Relaxed surfaces of ZnO (Immm)

Miller indices refer to the conventional cell with roughly a = 4.4 Å, b = 39.7 Å, c = 3.3 Å. A slab's termination, or an adsorbate's site, needn't be the most stable one. Unless it was free, the lattice is the bulk crystal's, which may come from another functional.

A (100) slab (65 O and 65 Zn atoms), relaxed in r2SCAN:
130
Lattice="3.3133 0 0 0 39.7174 0 0 0 22.7507" pbc="T T F"
O 0 4.388 6.934
Zn 0 6.342 6.938
O 1.657 7.439 6.867
Zn 1.657 9.389 6.911
O 0 10.483 6.857
Zn 0 12.432 6.915
O 1.657 13.53 6.873
O 0 16.587 6.918
O 0 23.13 6.918
O 1.657 26.188 6.873
Zn 0 27.286 6.915
O 0 29.234 6.857
Zn 1.657 30.329 6.911
O 1.657 32.279 6.867
Zn 0 33.375 6.938
O 0 35.329 6.934
Zn 1.657 3.279 7.033
Zn 1.657 15.477 6.968
Zn 1.657 24.24 6.968
Zn 1.657 36.439 7.033
O 1.657 19.859 7.088
Zn 0 0 7.15
O 1.657 1.343 7.181
Zn 0 18.489 7.197
Zn 0 21.228 7.197
O 1.657 38.374 7.181
O 0 6.405 9.131
Zn 1.657 7.438 9.111
O 1.657 9.419 9.117
Zn 0 10.452 9.102
O 0 12.433 9.121
Zn 1.657 13.468 9.111
O 1.657 15.452 9.143
O 1.657 24.266 9.143
Zn 1.657 26.25 9.111
O 0 27.284 9.121
Zn 0 29.266 9.102
O 1.657 30.298 9.117
Zn 1.657 32.279 9.111
O 0 33.312 9.131
Zn 1.657 1.374 9.246
O 1.657 3.369 9.211
Zn 0 4.421 9.16
Zn 0 16.509 9.189
Zn 0 23.209 9.189
Zn 0 35.296 9.16
O 1.657 36.348 9.211
Zn 1.657 38.343 9.246
O 0 0 9.288
O 0 18.491 9.254
Zn 1.657 19.859 9.252
O 0 21.226 9.254
Zn 0 0 11.375
O 1.657 1.389 11.375
Zn 1.657 3.351 11.375
O 0 4.464 11.375
Zn 0 6.4 11.375
O 1.657 7.473 11.375
Zn 1.657 9.408 11.375
O 0 10.476 11.375
Zn 0 12.411 11.375
O 1.657 13.483 11.375
Zn 1.657 15.416 11.375
O 0 16.512 11.375
Zn 0 18.472 11.375
O 1.657 19.859 11.375
Zn 0 21.246 11.375
O 0 23.205 11.375
Zn 1.657 24.301 11.375
O 1.657 26.235 11.375
Zn 0 27.306 11.375
O 0 29.241 11.375
Zn 1.657 30.309 11.375
O 1.657 32.244 11.375
Zn 0 33.317 11.375
O 0 35.253 11.375
Zn 1.657 36.366 11.375
O 1.657 38.329 11.375
O 0 0 13.462
Zn 1.657 1.374 13.505
O 1.657 3.369 13.54
O 0 18.491 13.497
Zn 1.657 19.859 13.499
O 0 21.226 13.497
O 1.657 36.348 13.54
Zn 1.657 38.343 13.505
Zn 0 4.421 13.591
O 0 6.405 13.62
Zn 1.657 7.438 13.64
O 1.657 9.419 13.634
Zn 0 10.452 13.649
O 0 12.433 13.629
Zn 1.657 13.468 13.64
O 1.657 15.452 13.608
Zn 0 16.509 13.562
Zn 0 23.209 13.562
O 1.657 24.266 13.608
Zn 1.657 26.25 13.64
O 0 27.284 13.629
Zn 0 29.266 13.649
O 1.657 30.298 13.634
Zn 1.657 32.279 13.64
O 0 33.312 13.62
Zn 0 35.296 13.591
Zn 0 0 15.6
O 1.657 1.343 15.57
Zn 0 18.489 15.554
Zn 0 21.228 15.554
O 1.657 38.374 15.57
Zn 1.657 3.279 15.718
O 1.657 19.859 15.663
Zn 1.657 36.439 15.718
O 0 4.388 15.816
Zn 0 6.342 15.813
Zn 1.657 9.389 15.84
Zn 0 12.432 15.835
Zn 1.657 15.477 15.783
O 0 16.587 15.832
O 0 23.13 15.832
Zn 1.657 24.24 15.783
Zn 0 27.286 15.835
Zn 1.657 30.329 15.84
Zn 0 33.375 15.813
O 0 35.329 15.816
O 1.657 7.439 15.883
O 0 10.483 15.893
O 1.657 13.53 15.878
O 1.657 26.188 15.878
O 0 29.234 15.893
O 1.657 32.279 15.883

A (110) slab (39 O and 39 Zn atoms), relaxed in r2SCAN with the first 28 atoms held:
78
Lattice="3.3133 0 0 1.6566 19.9805 0 0 0 26.8583" pbc="T T F"
O 1.657 10.058 11.131
Zn 1.657 8.1 11.349
O 3.313 7.029 11.467
Zn 3.313 5.074 11.684
O 1.657 3.995 11.804
Zn 1.657 2.064 12.018
O 3.313 0.728 12.166
Zn 3.313 19.374 12.314
O 3.313 17.443 12.528
Zn 1.657 16.363 12.648
O 1.657 14.408 12.865
Zn 3.313 13.338 12.984
O 3.313 11.379 13.201
Zn 1.657 10.309 13.32
O 1.657 8.351 13.537
Zn 3.313 7.279 13.656
O 3.313 5.323 13.873
Zn 1.657 4.235 13.993
O 1.657 2.298 14.208
Zn 3.313 0.971 14.355
O 3.313 19.625 14.503
Zn 3.313 17.689 14.717
O 1.657 16.6 14.838
Zn 1.657 14.644 15.055
O 3.313 13.572 15.174
Zn 3.313 11.614 15.391
O 1.657 10.544 15.51
Zn 1.657 8.585 15.727
O 3.313 6.175 6.635
Zn 1.657 6.905 7.042
O 1.657 3.324 7.34
Zn 3.313 4.311 7.25
O 3.313 0.176 7.883
Zn 1.657 1.482 7.872
O 3.313 16.91 8.044
Zn 3.313 18.811 8.146
Zn 1.657 15.856 8.261
O 1.657 13.905 8.381
Zn 3.313 12.884 8.588
O 3.313 10.899 8.726
O 1.657 7.865 8.818
Zn 1.657 9.944 8.955
O 3.313 4.887 9.377
Zn 3.313 6.847 9.377
Zn 1.657 3.781 9.653
O 1.657 1.837 9.881
Zn 3.313 0.456 10.07
O 3.313 19.107 10.164
O 1.657 16.091 10.401
Zn 3.313 17.15 10.403
O 3.313 13.078 10.726
Zn 1.657 14.146 10.689
Zn 3.313 11.157 11.083
O 3.313 7.509 15.763
O 1.657 4.522 16.108
Zn 3.313 5.586 16.136
O 3.313 1.228 16.442
Zn 1.657 2.576 16.402
Zn 3.313 19.859 16.684
O 3.313 17.9 16.849
Zn 1.657 16.843 17.069
O 1.657 14.885 17.228
Zn 3.313 13.793 17.441
O 3.313 11.839 17.533
O 1.657 8.782 17.911
Zn 1.657 10.792 18.024
Zn 3.313 7.781 18.055
O 3.313 5.813 18.273
O 1.657 2.802 18.434
Zn 1.657 4.729 18.365
Zn 3.313 1.476 18.621
O 1.657 0.161 18.709
Zn 3.313 18.244 19.063
O 1.657 17.202 19.233
Zn 1.657 15.257 19.444
O 3.313 14.29 19.61
O 1.657 11.515 19.927
Zn 3.313 12.34 19.895
